Relaxed structures: Fm-3m NaI(100) on F-43m ScAuSn(100)

2 cells of NaI(100) on 2 of ScAuSn(100), with [010] along [001]; the film is strained by +1.1% and +1.1% in the plane and −0.2% along its normal. The learned potential PET-MAD placed the film on the substrate, for up to three pairs of terminations. DFT then relaxed up to 6 Å on each side of the interface, with the rest of the substrate held and the rest of the film rigid, and the same atoms of each slab alone.

The interface (14 Au, 12 I, 12 Na, 14 Sc and 14 Sn atoms), relaxed in r2SCAN+rVV10:
66
Lattice="4.5607 4.5607 0 -4.5607 4.5607 0 0 0 53.76" pbc="T T F"
Au -0.004 2.28 7.08
Sn -2.1 6.84 8.106
Sn 2.099 6.841 8.11
Sc 0.003 4.72 8.335
Sc 0.002 8.961 8.33
Au -2.282 4.561 9.862
Au 2.282 4.559 9.864
Sc -2.28 2.28 11.447
Sc -2.279 6.84 11.447
Sn 0.001 4.565 11.479
Sn 0.001 9.117 11.478
Au 0 2.28 13.064
Au 0 6.841 13.064
Sc 0 0 14.676
Sn -2.28 2.28 14.676
Sn 2.28 2.28 14.676
Sc 0 4.561 14.676
Au -2.28 4.561 16.289
Au 2.28 4.561 16.289
Sn 0 0 17.901
Sc -2.28 2.28 17.901
Sc 2.28 2.28 17.901
Sn 0 4.561 17.901
Au 0 2.28 19.514
Au 0 6.841 19.514
Sc 0 0 21.126
Sn -2.28 2.28 21.126
Sn 2.28 2.28 21.126
Sc 0 4.561 21.126
Au -2.28 4.561 22.739
Au 2.28 4.561 22.739
Sc -2.278 2.28 24.343
Sn -4.559 4.56 24.338
Sn 0.001 4.56 24.338
Sc -2.278 6.841 24.343
Au 0.003 2.279 25.927
Au 0.003 6.84 25.927
Sn 2.285 2.439 27.564
Sc 0.192 4.559 27.55
Sc 4.379 4.559 27.551
Sn 2.285 6.679 27.563
Au -2.275 4.558 28.733
Na 2.292 2.311 30.781
I 0.088 4.555 30.824
I 4.496 4.554 30.826
Na 2.293 6.8 30.779
I -2.262 2.273 33.985
Na -4.543 4.547 34.014
Na 0.02 4.547 34.014
I -2.262 6.821 33.985
Na -2.267 2.268 37.182
I -4.547 4.548 37.182
I 0.014 4.548 37.182
Na -2.267 6.829 37.182
I -2.267 2.268 40.366
Na -4.547 4.548 40.366
Na 0.014 4.548 40.366
I -2.267 6.829 40.366
I -4.545 4.549 43.512
I 0.016 4.549 43.512
Na -2.253 2.273 43.576
Na -2.253 6.834 43.576
Na -4.54 4.548 46.605
Na 0.021 4.548 46.605
I -2.261 2.267 46.772
I -2.261 6.827 46.772

The strained slab of Fm-3m NaI(100) alone (12 I and 12 Na atoms), relaxed in r2SCAN+rVV10:
24
Lattice="4.5607 4.5607 0 -4.5607 4.5607 0 0 0 30.24" pbc="T T F"
I 0.02 4.539 7.122
I 0.02 9.099 7.122
Na -2.259 6.818 7.289
Na 2.301 6.818 7.289
Na 0.018 4.54 10.32
Na 0.018 9.1 10.32
I -2.263 6.822 10.383
I 2.298 6.822 10.383
I 0.016 4.541 13.528
Na -2.264 6.822 13.528
Na 2.296 6.822 13.528
I 0.016 9.102 13.528
Na 0.016 4.541 16.712
I -2.264 6.822 16.712
I 2.296 6.822 16.712
Na 0.016 9.102 16.712
Na -2.251 2.266 19.922
I -4.542 4.542 19.858
I 0.018 4.542 19.858
Na -2.251 6.827 19.922
Na -4.537 4.541 22.951
Na 0.024 4.541 22.951
I -2.259 2.259 23.118
I -2.259 6.82 23.118
